Relaxed surfaces of Ni3Sb5 (Cmc21)

Miller indices refer to the conventional cell with roughly a = 3.9 Å, b = 32.0 Å, c = 5.2 Å. A slab's termination, or an adsorbate's site, needn't be the most stable one. Unless it was free, the lattice is the bulk crystal's, which may come from another functional.

A (010) slab (6 Ni and 10 Sb atoms), relaxed in r2SCAN:
16
Lattice="3.8859 0 0 0 5.1225 0 0 0 29.1262" pbc="T T F"
Sb 0 1.104 7.181
Ni 1.943 5.068 8.263
Sb 0 3.525 8.783
Sb 1.943 1.205 10.353
Ni 0 2.625 11.211
Sb 1.943 3.989 12.214
Sb 0 1.559 13.48
Ni 1.943 0.181 14.386
Ni 1.943 2.743 14.74
Sb 0 4.12 15.647
Sb 1.943 1.428 16.912
Ni 0 0.064 17.915
Sb 1.943 3.766 18.773
Sb 0 0.963 20.343
Ni 1.943 2.507 20.864
Sb 0 3.665 21.945

A (010) slab with H added as an adsorbate (1 H, 12 Ni and 20 Sb atoms), relaxed in r2SCAN with the first 16 atoms held:
33
Lattice="3.8859 5.1225 0 -3.8859 5.1225 0 0 0 29.1262" pbc="T T F"
Sb 0 1.104 5.931
Sb 0 6.226 5.931
Ni -1.943 5.068 7.013
Ni 1.943 5.068 7.013
Sb 0 3.525 7.533
Sb 0 8.647 7.533
Sb -1.943 6.327 9.103
Sb 1.943 6.327 9.103
Ni 0 2.625 9.961
Ni 0 7.747 9.961
Sb -1.943 3.989 10.964
Sb 1.943 3.989 10.964
Sb 0 1.559 12.23
Sb 0 6.682 12.23
Ni -1.943 5.304 13.136
Ni 1.943 5.304 13.136
Ni -1.943 2.744 13.499
Ni 1.943 2.745 13.498
Sb -0.002 4.128 14.4
Sb 0.002 9.25 14.4
Sb -1.943 6.586 15.691
Sb 1.943 6.555 15.667
Ni 0 0.077 16.68
Ni 0 5.199 16.68
Sb -1.943 3.784 17.541
Sb 1.943 3.779 17.527
Sb -0.005 1.039 19.083
Sb 0.005 6.162 19.083
Ni -1.943 2.569 19.653
Ni 1.943 2.582 19.71
Sb -0.041 3.795 20.758
Sb 0.041 8.917 20.758
H -1.943 7.033 21.015

A (010) slab with H added as an adsorbate (1 H, 12 Ni and 20 Sb atoms), relaxed in r2SCAN with the first 16 atoms held:
33
Lattice="3.8859 5.1225 0 -3.8859 5.1225 0 0 0 29.1262" pbc="T T F"
Sb 0 1.104 5.931
Sb 0 6.226 5.931
Ni -1.943 5.068 7.013
Ni 1.943 5.068 7.013
Sb 0 3.525 7.533
Sb 0 8.647 7.533
Sb -1.943 6.327 9.103
Sb 1.943 6.327 9.103
Ni 0 2.625 9.961
Ni 0 7.747 9.961
Sb -1.943 3.989 10.964
Sb 1.943 3.989 10.964
Sb 0 1.559 12.23
Sb 0 6.682 12.23
Ni -1.943 5.304 13.136
Ni 1.943 5.304 13.136
Ni -1.937 2.745 13.494
Ni 1.937 2.745 13.494
Sb 0 4.131 14.423
Sb 0 9.24 14.387
Sb -1.952 6.567 15.674
Sb 1.952 6.567 15.674
Ni 0 0.068 16.649
Ni 0 5.226 16.702
Sb -1.952 3.794 17.522
Sb 1.952 3.794 17.522
Sb 0 0.977 19.076
Sb 0 6.242 19.073
Ni -1.933 2.577 19.671
Ni 1.933 2.577 19.671
Sb 0 3.838 20.657
Sb 0 8.855 20.792
H 0 4.441 22.263

A (010) slab with CO added as an adsorbate (1 C, 12 Ni, 1 O and 20 Sb atoms), relaxed in r2SCAN with the first 16 atoms held:
34
Lattice="3.8859 5.1225 0 -3.8859 5.1225 0 0 0 29.1262" pbc="T T F"
Sb 0 1.104 5.931
Sb 0 6.226 5.931
Ni -1.943 5.068 7.013
Ni 1.943 5.068 7.013
Sb 0 3.525 7.533
Sb 0 8.647 7.533
Sb -1.943 6.327 9.103
Sb 1.943 6.327 9.103
Ni 0 2.625 9.961
Ni 0 7.747 9.961
Sb -1.943 3.989 10.964
Sb 1.943 3.989 10.964
Sb 0 1.559 12.23
Sb 0 6.682 12.23
Ni -1.943 5.304 13.136
Ni 1.943 5.304 13.136
Ni 1.943 2.743 13.52
Ni -1.943 2.752 13.489
Sb -0.001 4.129 14.407
Sb 0.001 9.251 14.407
Sb 1.943 6.555 15.649
Sb -1.943 6.593 15.712
Ni -0.011 0.082 16.69
Ni 0.011 5.205 16.69
Sb -1.943 3.797 17.485
Sb 1.943 3.758 17.591
Sb -0.046 1.098 19.035
Sb 0.046 6.22 19.035
Ni -1.943 2.632 19.625
Ni 1.943 2.569 19.832
Sb -0.123 3.918 20.76
Sb 0.123 9.041 20.76
C -1.943 7.022 21.454
O -1.943 6.586 22.516

A (111) slab (18 Ni and 30 Sb atoms), relaxed in r2SCAN with the first 16 atoms held:
48
Lattice="6.4296 0 0 1.1743 16.3141 0 0 0 22.802" pbc="T T F"
Sb 4.382 1.008 10.222
Sb 1.072 2.293 10.272
Ni 2.099 0.055 10.841
Sb 4.334 7.309 10.786
Sb 1.119 8.697 10.918
Ni 5.24 3.232 11.088
Ni 2.021 6.357 11.383
Sb 4.286 13.72 11.361
Sb 1.167 14.991 11.555
Ni 5.236 9.519 11.684
Sb 2.921 4.016 11.845
Sb 6.132 5.411 11.975
Ni 2.025 12.644 11.985
Ni 5.314 15.81 12.343
Sb 2.917 10.336 12.445
Sb 6.135 11.731 12.58
Sb 6.513 1.322 7.18
Sb 3.264 2.534 7.238
Sb 6.42 7.654 7.829
Ni 4.313 0.353 7.885
Sb 3.184 8.915 7.925
Ni 1.055 3.426 8.113
Sb 6.383 14.084 8.29
Ni 4.214 6.67 8.441
Sb 3.419 15.343 8.441
Sb 5.114 4.251 8.64
Ni 0.982 9.786 8.747
Sb 1.887 5.727 8.801
Ni 4.229 12.989 9.025
Sb 5.059 10.622 9.29
Ni 1.179 16.116 9.285
Sb 1.886 12.087 9.395
Sb 2.136 0.802 13.321
Sb 5.325 2.054 13.419
Ni 7.484 16.08 13.813
Sb 2.192 6.978 13.97
Ni 3.043 3.017 14.061
Sb 5.416 8.437 14.108
Ni 6.279 6.043 14.318
Sb 2.144 13.338 14.452
Ni 3.083 9.288 14.627
Sb 5.559 14.776 14.796
Sb 0.83 3.815 14.867
Ni 6.3 12.341 14.921
Sb 4.075 5.091 14.994
Ni 3.212 15.423 15.032
Sb 0.878 10.107 15.444
Sb 4.105 11.389 15.562

A (111) slab (18 Ni and 30 Sb atoms), relaxed in r2SCAN with the first 24 atoms held:
48
Lattice="6.4296 0 0 1.1743 16.3141 0 0 0 22.802" pbc="T T F"
Sb 6.513 1.322 5.93
Sb 3.264 2.534 5.988
Ni 4.313 0.353 6.635
Sb 6.42 7.654 6.579
Sb 3.184 8.915 6.675
Ni 1.055 3.426 6.863
Sb 6.383 14.084 7.04
Ni 4.214 6.67 7.191
Sb 3.419 15.343 7.191
Sb 5.114 4.251 7.39
Ni 0.982 9.786 7.497
Sb 1.887 5.727 7.551
Ni 4.229 12.989 7.775
Sb 5.059 10.622 8.04
Ni 1.179 16.116 8.035
Sb 1.886 12.087 8.145
Sb 4.382 1.008 8.972
Sb 1.072 2.293 9.022
Sb 4.334 7.309 9.536
Ni 2.099 0.055 9.591
Sb 1.119 8.697 9.668
Ni 5.24 3.232 9.838
Ni 2.021 6.357 10.133
Sb 4.286 13.72 10.111
Sb 1.138 14.948 10.225
Ni 5.256 9.507 10.419
Sb 2.977 4.084 10.534
Ni 2.043 12.646 10.638
Sb 6.182 5.367 10.663
Sb 2.978 10.387 11.103
Ni 5.346 15.741 11.218
Sb 6.193 11.68 11.294
Sb 2.154 0.841 12.027
Sb 5.359 2.02 12.156
Ni 7.553 16.036 12.516
Ni 3.086 3.037 12.743
Sb 2.232 6.985 12.701
Sb 5.466 8.413 12.833
Ni 6.328 6.026 13.009
Sb 2.194 13.341 13.128
Ni 3.146 9.298 13.287
Sb 0.873 3.8 13.573
Ni 6.381 12.3 13.636
Sb 5.677 14.722 13.599
Ni 3.345 15.39 13.649
Sb 4.123 5.096 13.694
Sb 0.952 10.075 14.134
Sb 4.164 11.386 14.243

A (111) slab (18 Ni and 30 Sb atoms), relaxed in r2SCAN with the first 26 atoms held:
48
Lattice="6.4296 0 0 1.1743 16.3141 0 0 0 22.802" pbc="T T F"
Sb 4.105 11.389 5.99
Sb 0.878 10.107 6.108
Ni 3.212 15.423 6.52
Sb 4.075 5.091 6.558
Ni 6.3 12.341 6.631
Sb 0.83 3.815 6.685
Sb 5.559 14.776 6.756
Ni 3.083 9.288 6.925
Sb 2.144 13.338 7.1
Ni 6.279 6.043 7.234
Sb 5.416 8.437 7.444
Ni 3.043 3.017 7.491
Sb 2.192 6.978 7.582
Ni 7.484 16.08 7.74
Sb 5.325 2.054 8.134
Sb 2.136 0.802 8.231
Sb 6.135 11.731 8.972
Sb 2.917 10.336 9.108
Ni 5.314 15.81 9.209
Sb 6.132 5.411 9.577
Ni 2.025 12.644 9.567
Sb 2.921 4.016 9.707
Ni 5.236 9.519 9.868
Sb 1.167 14.991 9.997
Ni 2.021 6.357 10.17
Sb 4.286 13.72 10.191
Ni 5.223 3.241 10.484
Sb 1.077 8.644 10.582
Ni 3.256 16.308 10.637
Sb 4.286 7.353 10.714
Sb 4.323 1.032 11.266
Sb 0.993 2.186 11.289
Sb 1.865 12.077 12.148
Ni 7.58 16.134 12.239
Sb 5.045 10.624 12.261
Ni 4.206 12.985 12.522
Sb 1.867 5.709 12.74
Ni 0.961 9.767 12.752
Sb 5.087 4.26 12.909
Ni 4.189 6.672 13.06
Sb 3.385 15.335 13.083
Sb 6.363 14.091 13.23
Ni 1.021 3.411 13.407
Ni 4.273 0.359 13.609
Sb 3.157 8.908 13.587
Sb 6.394 7.645 13.678
Sb 3.23 2.531 14.278
Sb 6.468 1.318 14.357

A (111) slab with H added as an adsorbate (1 H, 18 Ni and 30 Sb atoms), relaxed in r2SCAN with the first 24 atoms held:
49
Lattice="6.4296 0 0 1.1743 16.3141 0 0 0 22.802" pbc="T T F"
Sb 6.513 1.322 5.93
Sb 3.264 2.534 5.988
Ni 4.313 0.353 6.635
Sb 6.42 7.654 6.579
Sb 3.184 8.915 6.675
Ni 1.055 3.426 6.863
Sb 6.383 14.084 7.04
Ni 4.214 6.67 7.191
Sb 3.419 15.343 7.191
Sb 5.114 4.251 7.39
Ni 0.982 9.786 7.497
Sb 1.887 5.727 7.551
Ni 4.229 12.989 7.775
Sb 5.059 10.622 8.04
Ni 1.179 16.116 8.035
Sb 1.886 12.087 8.145
Sb 4.382 1.008 8.972
Sb 1.072 2.293 9.022
Sb 4.334 7.309 9.536
Ni 2.099 0.055 9.591
Sb 1.119 8.697 9.668
Ni 5.24 3.232 9.838
Ni 2.021 6.357 10.133
Sb 4.286 13.72 10.111
Sb 1.085 14.927 10.243
Ni 5.255 9.527 10.42
Sb 2.971 4.09 10.527
Sb 6.182 5.371 10.674
Ni 2.035 12.623 10.683
Sb 2.974 10.349 11.118
Ni 5.282 15.778 11.138
Sb 6.129 11.745 11.284
Sb 2.064 0.951 12.019
Ni 3.106 14.792 12.121
Sb 5.307 2.14 12.184
Ni 7.413 16.18 12.439
Sb 2.16 6.989 12.689
Ni 3.023 3.087 12.771
Sb 5.416 8.436 12.816
Ni 6.255 6.06 13.022
H 1.971 15.197 13.204
Ni 3.078 9.263 13.34
Sb 2.243 12.817 13.298
Sb 5.49 14.626 13.384
Sb 0.811 3.869 13.627
Sb 4.056 5.128 13.729
Ni 6.3 12.234 13.67
Sb 0.866 9.959 14.297
Sb 4.229 11.16 14.528

A (111) slab with H added as an adsorbate (1 H, 18 Ni and 30 Sb atoms), relaxed in r2SCAN with the first 24 atoms held:
49
Lattice="6.4296 0 0 1.1743 16.3141 0 0 0 22.802" pbc="T T F"
Sb 6.513 1.322 5.93
Sb 3.264 2.534 5.988
Ni 4.313 0.353 6.635
Sb 6.42 7.654 6.579
Sb 3.184 8.915 6.675
Ni 1.055 3.426 6.863
Sb 6.383 14.084 7.04
Ni 4.214 6.67 7.191
Sb 3.419 15.343 7.191
Sb 5.114 4.251 7.39
Ni 0.982 9.786 7.497
Sb 1.887 5.727 7.551
Ni 4.229 12.989 7.775
Sb 5.059 10.622 8.04
Ni 1.179 16.116 8.035
Sb 1.886 12.087 8.145
Sb 4.382 1.008 8.972
Sb 1.072 2.293 9.022
Sb 4.334 7.309 9.536
Ni 2.099 0.055 9.591
Sb 1.119 8.697 9.668
Ni 5.24 3.232 9.838
Ni 2.021 6.357 10.133
Sb 4.286 13.72 10.111
Sb 7.485 14.948 10.222
Ni 5.236 9.514 10.412
Sb 2.97 4.088 10.532
Sb 6.182 5.367 10.676
Ni 1.999 12.658 10.699
Sb 2.954 10.385 11.138
Ni 5.272 15.854 11.131
Sb 6.163 11.674 11.304
Ni 3.083 14.812 11.952
Sb 1.996 0.933 12.075
Sb 5.26 2.088 12.178
Ni 7.389 16.107 12.463
Sb 2.106 6.999 12.71
Ni 2.977 3.076 12.775
Sb 5.32 8.428 12.822
Ni 6.195 6.062 13.025
Ni 2.982 9.299 13.343
Sb 2.041 13.193 13.37
Sb 5.333 14.667 13.364
Sb 0.755 3.868 13.629
Sb 3.998 5.116 13.739
Ni 6.18 12.293 13.679
Sb 0.759 10.05 14.221
Sb 4.026 11.312 14.398
H 4.966 15.559 14.783

A (111) slab with CO added as an adsorbate (1 C, 18 Ni, 1 O and 30 Sb atoms), relaxed in r2SCAN with the first 24 atoms held:
50
Lattice="6.4296 0 0 1.1743 16.3141 0 0 0 22.802" pbc="T T F"
Sb 6.513 1.322 5.93
Sb 3.264 2.534 5.988
Ni 4.313 0.353 6.635
Sb 6.42 7.654 6.579
Sb 3.184 8.915 6.675
Ni 1.055 3.426 6.863
Sb 6.383 14.084 7.04
Ni 4.214 6.67 7.191
Sb 3.419 15.343 7.191
Sb 5.114 4.251 7.39
Ni 0.982 9.786 7.497
Sb 1.887 5.727 7.551
Ni 4.229 12.989 7.775
Sb 5.059 10.622 8.04
Ni 1.179 16.116 8.035
Sb 1.886 12.087 8.145
Sb 4.382 1.008 8.972
Sb 1.072 2.293 9.022
Sb 4.334 7.309 9.536
Ni 2.099 0.055 9.591
Sb 1.119 8.697 9.668
Ni 5.24 3.232 9.838
Ni 2.021 6.357 10.133
Sb 4.286 13.72 10.111
Sb 7.485 14.935 10.22
Ni 5.234 9.522 10.402
Sb 2.966 4.099 10.519
Ni 1.994 12.656 10.686
Sb 6.173 5.387 10.8
Sb 2.954 10.398 11.136
Ni 5.275 15.805 11.126
Sb 6.141 11.71 11.287
Ni 3.081 14.809 11.935
Sb 1.954 0.903 12.053
Sb 5.202 2.007 12.146
Ni 7.363 16.041 12.509
Sb 2.132 6.971 12.646
Ni 2.944 3.037 12.734
Sb 5.258 8.461 12.784
Ni 6.166 6.055 13.262
Ni 2.907 9.284 13.334
Sb 1.9 13.267 13.326
Sb 5.329 14.695 13.433
Sb 0.697 3.693 13.606
Ni 6.09 12.268 13.651
Sb 3.814 5.032 13.899
Sb 7.127 10.042 14.24
Sb 3.921 11.329 14.34
C 6.393 6.423 14.976
O 6.557 6.65 16.085

A (111) slab with CO added as an adsorbate (1 C, 18 Ni, 1 O and 30 Sb atoms), relaxed in r2SCAN with the first 24 atoms held:
50
Lattice="6.4296 0 0 1.1743 16.3141 0 0 0 22.802" pbc="T T F"
Sb 6.513 1.322 5.93
Sb 3.264 2.534 5.988
Ni 4.313 0.353 6.635
Sb 6.42 7.654 6.579
Sb 3.184 8.915 6.675
Ni 1.055 3.426 6.863
Sb 6.383 14.084 7.04
Ni 4.214 6.67 7.191
Sb 3.419 15.343 7.191
Sb 5.114 4.251 7.39
Ni 0.982 9.786 7.497
Sb 1.887 5.727 7.551
Ni 4.229 12.989 7.775
Sb 5.059 10.622 8.04
Ni 1.179 16.116 8.035
Sb 1.886 12.087 8.145
Sb 4.382 1.008 8.972
Sb 1.072 2.293 9.022
Sb 4.334 7.309 9.536
Ni 2.099 0.055 9.591
Sb 1.119 8.697 9.668
Ni 5.24 3.232 9.838
Ni 2.021 6.357 10.133
Sb 4.286 13.72 10.111
Sb 1.182 14.997 10.319
Ni 5.253 9.509 10.413
Sb 2.969 4.09 10.521
Ni 2.041 12.632 10.645
Sb 6.181 5.366 10.667
Sb 2.976 10.372 11.118
Ni 5.349 15.751 11.196
Sb 6.178 11.694 11.265
Sb 2.145 0.847 11.978
Sb 5.263 2.058 12.172
Ni 3.009 3.063 12.737
Sb 2.178 6.977 12.692
Ni 7.386 16.12 12.749
Sb 5.422 8.412 12.814
Ni 6.266 6.031 13.014
Sb 2.209 13.133 13.188
Ni 3.084 9.258 13.298
Sb 5.429 14.648 13.534
Sb 0.811 3.819 13.571
Ni 6.305 12.274 13.627
Ni 3.057 15.385 13.639
Sb 4.063 5.095 13.719
Sb 0.89 10.045 14.182
Sb 4.132 11.283 14.326
C 1.569 16.153 14.498
O 0.25 0.194 15.6

A (111) slab (18 Ni and 30 Sb atoms), relaxed in r2SCAN with the first 24 atoms held:
48
Lattice="6.4296 0 0 1.1743 16.3141 0 0 0 22.802" pbc="T T F"
Sb 6.513 1.322 5.93
Sb 3.264 2.534 5.988
Ni 4.313 0.353 6.635
Sb 6.42 7.654 6.579
Sb 3.184 8.915 6.675
Ni 1.055 3.426 6.863
Sb 6.383 14.084 7.04
Ni 4.214 6.67 7.191
Sb 3.419 15.343 7.191
Sb 5.114 4.251 7.39
Ni 0.982 9.786 7.497
Sb 1.887 5.727 7.551
Ni 4.229 12.989 7.775
Sb 5.059 10.622 8.04
Ni 1.179 16.116 8.035
Sb 1.886 12.087 8.145
Sb 4.382 1.008 8.972
Sb 1.072 2.293 9.022
Sb 4.334 7.309 9.536
Ni 2.099 0.055 9.591
Sb 1.119 8.697 9.668
Ni 5.24 3.232 9.838
Ni 2.021 6.357 10.133
Sb 4.286 13.72 10.111
Sb 7.489 14.946 10.225
Ni 5.237 9.521 10.416
Sb 2.972 4.091 10.538
Sb 6.185 5.365 10.672
Ni 1.997 12.662 10.684
Sb 2.958 10.401 11.137
Ni 5.277 15.817 11.116
Sb 6.147 11.71 11.302
Ni 3.086 14.835 11.934
Sb 1.984 0.935 12.083
Sb 5.259 2.073 12.179
Ni 7.374 16.083 12.487
Sb 2.085 7.003 12.701
Ni 2.976 3.073 12.776
Sb 5.298 8.43 12.825
Ni 6.178 6.06 13.019
Ni 2.949 9.309 13.333
Sb 1.936 13.269 13.323
Sb 5.344 14.723 13.421
Sb 0.748 3.869 13.617
Sb 3.979 5.126 13.737
Ni 6.118 12.301 13.659
Sb 0.729 10.057 14.219
Sb 3.953 11.356 14.347

A (131) slab (18 Ni and 30 Sb atoms), relaxed in r2SCAN with the first 20 atoms held:
48
Lattice="6.4296 0 0 -2.9069 16.8914 0 0 0 23.7622" pbc="T T F"
Ni 1.159 3.691 10.117
Sb -2.027 12.626 10.158
Sb 0.252 7.755 10.563
Ni -2.848 16.68 10.669
Sb 3.467 9.095 10.947
Sb 5.269 4.324 11.004
Ni 4.37 6.71 10.977
Sb 2.051 5.672 11.387
Sb 4.382 0.811 11.836
Ni 1.155 9.764 11.85
Sb 1.072 2.066 12.119
Sb 0.205 13.953 12.299
Ni -0.808 16.653 12.271
Sb -1.164 10.428 12.747
Ni -2.056 12.781 12.716
Sb 3.516 15.168 12.721
Ni 5.24 2.84 13.093
Sb 2.054 11.775 13.135
Sb 4.334 6.904 13.54
Ni 1.233 15.829 13.646
Ni 3.278 4.561 7.483
Sb 2.365 8.678 7.653
Sb 0.983 5.147 7.961
Sb -0.821 9.873 8.012
Ni 0.172 7.546 8.152
Sb 4.24 6.594 8.404
Sb 0.237 1.63 8.847
Ni 3.405 10.553 9.003
Sb 3.474 2.858 9.22
Sb 2.414 14.859 9.246
Ni 4.449 0.554 9.377
Sb 1.052 11.269 9.686
Sb -0.557 16.047 9.737
Ni 0.264 13.663 9.864
Ni 2.001 5.882 13.82
Sb 2.944 3.586 13.862
Sb 1.171 8.261 14.027
Sb -0.22 4.844 14.331
Ni -0.92 14.764 14.363
Ni -1.177 8.997 14.715
Sb 2.023 0.307 14.828
Sb 5.033 1.032 15.057
Ni 3.359 15.769 15.142
Sb -2.112 12.925 15.384
Ni 2.04 11.909 15.557
Sb 3.041 9.591 15.711
Sb 1.275 14.336 15.747
Sb -0.132 10.839 16.072

A (131) slab (18 Ni and 30 Sb atoms), relaxed in r2SCAN with the first 24 atoms held:
48
Lattice="6.4296 0 0 -2.9069 16.8914 0 0 0 23.7622" pbc="T T F"
Ni 3.278 4.561 6.233
Sb 2.365 8.678 6.403
Sb 0.983 5.147 6.711
Sb -0.821 9.873 6.762
Ni 0.172 7.546 6.902
Sb 4.24 6.594 7.154
Sb 0.237 1.63 7.597
Ni 3.405 10.553 7.753
Sb 3.474 2.858 7.97
Sb 2.414 14.859 7.996
Ni 4.449 0.554 8.127
Sb 1.052 11.269 8.436
Sb -0.557 16.047 8.487
Ni 0.264 13.663 8.614
Ni 1.159 3.691 8.867
Sb -2.027 12.626 8.908
Sb 0.252 7.755 9.313
Ni -2.848 16.68 9.419
Ni 4.37 6.71 9.727
Sb 3.467 9.095 9.697
Sb 5.269 4.324 9.754
Sb 2.051 5.672 10.137
Sb 4.382 0.811 10.586
Ni 1.155 9.764 10.6
Sb 1.082 2.052 10.882
Sb 0.395 13.949 11.042
Ni -0.802 16.649 11.063
Sb 3.507 15.14 11.376
Sb -1.097 10.486 11.466
Ni -1.977 12.815 11.452
Sb 2.158 11.731 11.85
Ni 5.274 2.837 11.867
Sb 4.432 6.877 12.379
Ni 1.299 15.886 12.402
Sb 2.98 3.575 12.604
Ni 2.07 5.883 12.574
Sb 1.221 8.257 12.775
Ni -0.87 14.773 13.011
Sb -0.137 4.815 13.11
Ni -1.114 9.031 13.44
Sb 2.068 0.298 13.592
Sb 5.104 1.024 13.815
Ni 3.421 15.735 13.832
Sb -2.074 12.992 14.114
Ni 2.095 11.936 14.264
Sb 3.099 9.622 14.422
Sb 1.311 14.355 14.485
Sb -0.08 10.89 14.778

A (131) slab (18 Ni and 30 Sb atoms), relaxed in r2SCAN with the first 26 atoms held:
48
Lattice="6.4296 0 0 -2.9069 16.8914 0 0 0 23.7622" pbc="T T F"
Sb -0.132 10.839 6.44
Sb 3.041 9.591 6.801
Sb 1.275 14.336 6.765
Ni 2.04 11.909 6.955
Sb -2.112 12.925 7.128
Ni 3.359 15.769 7.371
Sb 5.033 1.032 7.455
Sb 2.023 0.307 7.684
Ni -1.177 8.997 7.798
Ni -0.92 14.764 8.149
Sb -0.22 4.844 8.182
Sb 1.171 8.261 8.485
Sb 2.944 3.586 8.65
Ni 2.001 5.882 8.692
Ni 1.233 15.829 8.867
Sb 4.334 6.904 8.972
Ni 5.24 2.84 9.419
Sb 2.054 11.775 9.378
Sb -1.164 10.428 9.765
Ni -2.056 12.781 9.796
Sb 3.516 15.168 9.791
Sb 0.205 13.953 10.214
Ni -0.808 16.653 10.241
Sb 1.072 2.066 10.393
Sb 4.382 0.811 10.676
Ni 1.155 9.764 10.662
Sb 2.035 5.554 11.178
Ni 4.312 6.672 11.534
Sb 3.421 9.034 11.524
Sb 5.221 4.261 11.551
Sb 0.204 7.731 11.843
Ni 3.528 16.672 11.826
Sb 4.192 12.74 12.439
Ni 1.082 3.597 12.524
Ni 0.123 13.665 12.649
Sb 0.927 11.279 12.805
Sb -0.633 16.064 12.776
Ni 4.396 0.515 13.134
Sb 3.433 2.808 13.348
Sb 2.277 14.861 13.316
Ni 3.261 10.547 13.446
Sb 0.178 1.539 13.735
Sb 4.122 6.581 14.103
Ni 0.043 7.538 14.27
Sb -0.966 9.859 14.404
Sb 0.86 5.165 14.589
Sb 2.223 8.664 14.79
Ni 3.152 4.555 15.013

A (131) slab with H added as an adsorbate (1 H, 18 Ni and 30 Sb atoms), relaxed in r2SCAN with the first 26 atoms held:
49
Lattice="6.4296 0 0 -2.9069 16.8914 0 0 0 23.7622" pbc="T T F"
Sb -0.132 10.839 6.44
Sb 3.041 9.591 6.801
Sb 1.275 14.336 6.765
Ni 2.04 11.909 6.955
Sb -2.112 12.925 7.128
Ni 3.359 15.769 7.371
Sb 5.033 1.032 7.455
Sb 2.023 0.307 7.684
Ni -1.177 8.997 7.798
Ni -0.92 14.764 8.149
Sb -0.22 4.844 8.182
Sb 1.171 8.261 8.485
Sb 2.944 3.586 8.65
Ni 2.001 5.882 8.692
Ni 1.233 15.829 8.867
Sb 4.334 6.904 8.972
Ni 5.24 2.84 9.419
Sb 2.054 11.775 9.378
Sb -1.164 10.428 9.765
Ni -2.056 12.781 9.796
Sb 3.516 15.168 9.791
Sb 0.205 13.953 10.214
Ni -0.808 16.653 10.241
Sb 1.072 2.066 10.393
Sb 4.382 0.811 10.676
Ni 1.155 9.764 10.662
Sb 2.024 5.55 11.174
Ni 4.307 6.666 11.541
Sb 3.424 9.032 11.541
Sb 5.222 4.263 11.552
Sb 0.199 7.733 11.847
Ni 3.531 16.684 11.826
Sb 4.182 12.747 12.436
Ni 1.072 3.594 12.515
Ni 0.118 13.671 12.647
Sb 0.914 11.292 12.794
Sb -0.633 16.062 12.78
Ni 4.401 0.506 13.135
Sb 2.272 14.872 13.335
Sb 3.385 2.764 13.356
Ni 3.246 10.559 13.445
Sb 0.171 1.55 13.746
Sb 4.089 6.542 14.122
Ni 0.023 7.535 14.265
Sb -0.979 9.86 14.373
Sb 0.909 5.176 14.572
Sb 2.215 8.643 14.764
Ni 3.175 4.44 15.037
H 3.021 3.035 15.563

A (131) slab with H added as an adsorbate (1 H, 18 Ni and 30 Sb atoms), relaxed in r2SCAN with the first 24 atoms held:
49
Lattice="6.4296 0 0 -2.9069 16.8914 0 0 0 23.7622" pbc="T T F"
Ni 3.278 4.561 6.233
Sb 2.365 8.678 6.403
Sb 0.983 5.147 6.711
Sb -0.821 9.873 6.762
Ni 0.172 7.546 6.902
Sb 4.24 6.594 7.154
Sb 0.237 1.63 7.597
Ni 3.405 10.553 7.753
Sb 3.474 2.858 7.97
Sb 2.414 14.859 7.996
Ni 4.449 0.554 8.127
Sb 1.052 11.269 8.436
Sb -0.557 16.047 8.487
Ni 0.264 13.663 8.614
Ni 1.159 3.691 8.867
Sb -2.027 12.626 8.908
Sb 0.252 7.755 9.313
Ni -2.848 16.68 9.419
Ni 4.37 6.71 9.727
Sb 3.467 9.095 9.697
Sb 5.269 4.324 9.754
Sb 2.051 5.672 10.137
Sb 4.382 0.811 10.586
Ni 1.155 9.764 10.6
Sb 1.063 2.034 10.847
Sb 0.32 14.04 11.065
Ni -0.804 16.624 11.068
Sb -1.104 10.457 11.442
Ni -1.975 12.796 11.448
Sb 3.498 15.142 11.424
Sb 2.098 11.794 11.829
Ni 5.276 2.85 11.857
Sb 4.478 6.859 12.359
Ni 1.267 15.919 12.458
Sb 2.977 3.555 12.589
Ni 2.104 5.871 12.573
Sb 1.308 8.261 12.748
Sb -0.112 4.805 13.124
Ni -0.891 14.753 13.236
Ni -1.021 8.985 13.431
Sb 2.088 0.394 13.551
Ni 3.413 15.958 13.814
Sb 5.044 1.174 13.858
Sb -1.826 12.593 14.011
Ni 2.229 11.901 14.258
Sb 3.193 9.543 14.46
Sb 1.448 14.325 14.467
H -1.926 14.985 14.461
Sb 0.141 10.69 14.898

A (131) slab with H added as an adsorbate (1 H, 18 Ni and 30 Sb atoms), relaxed in r2SCAN with the first 26 atoms held:
49
Lattice="6.4296 0 0 -2.9069 16.8914 0 0 0 23.7622" pbc="T T F"
Sb -0.132 10.839 6.44
Sb 3.041 9.591 6.801
Sb 1.275 14.336 6.765
Ni 2.04 11.909 6.955
Sb -2.112 12.925 7.128
Ni 3.359 15.769 7.371
Sb 5.033 1.032 7.455
Sb 2.023 0.307 7.684
Ni -1.177 8.997 7.798
Ni -0.92 14.764 8.149
Sb -0.22 4.844 8.182
Sb 1.171 8.261 8.485
Sb 2.944 3.586 8.65
Ni 2.001 5.882 8.692
Ni 1.233 15.829 8.867
Sb 4.334 6.904 8.972
Ni 5.24 2.84 9.419
Sb 2.054 11.775 9.378
Sb -1.164 10.428 9.765
Ni -2.056 12.781 9.796
Sb 3.516 15.168 9.791
Sb 0.205 13.953 10.214
Ni -0.808 16.653 10.241
Sb 1.072 2.066 10.393
Sb 4.382 0.811 10.676
Ni 1.155 9.764 10.662
Sb 2.008 5.587 11.188
Sb 5.144 4.258 11.528
Ni 4.32 6.691 11.54
Sb 3.421 9.04 11.538
Sb 0.202 7.767 11.872
Ni 3.524 16.65 11.852
Sb -2.187 12.745 12.433
Ni 0.982 3.719 12.547
Ni 0.176 13.651 12.64
Sb 1.031 11.292 12.79
Sb -0.633 16.009 12.777
H 6.029 0.756 13.029
Ni 4.446 0.471 13.131
Sb 3.138 2.616 13.199
Sb 2.304 14.843 13.369
Ni 3.383 10.568 13.457
Sb 4.311 6.646 14.119
Ni 0.225 7.592 14.327
Sb -0.831 9.878 14.439
Sb 5.844 3.065 14.596
Sb 1.278 5.29 14.679
Ni 3.651 4.394 14.783
Sb 2.396 8.718 14.821
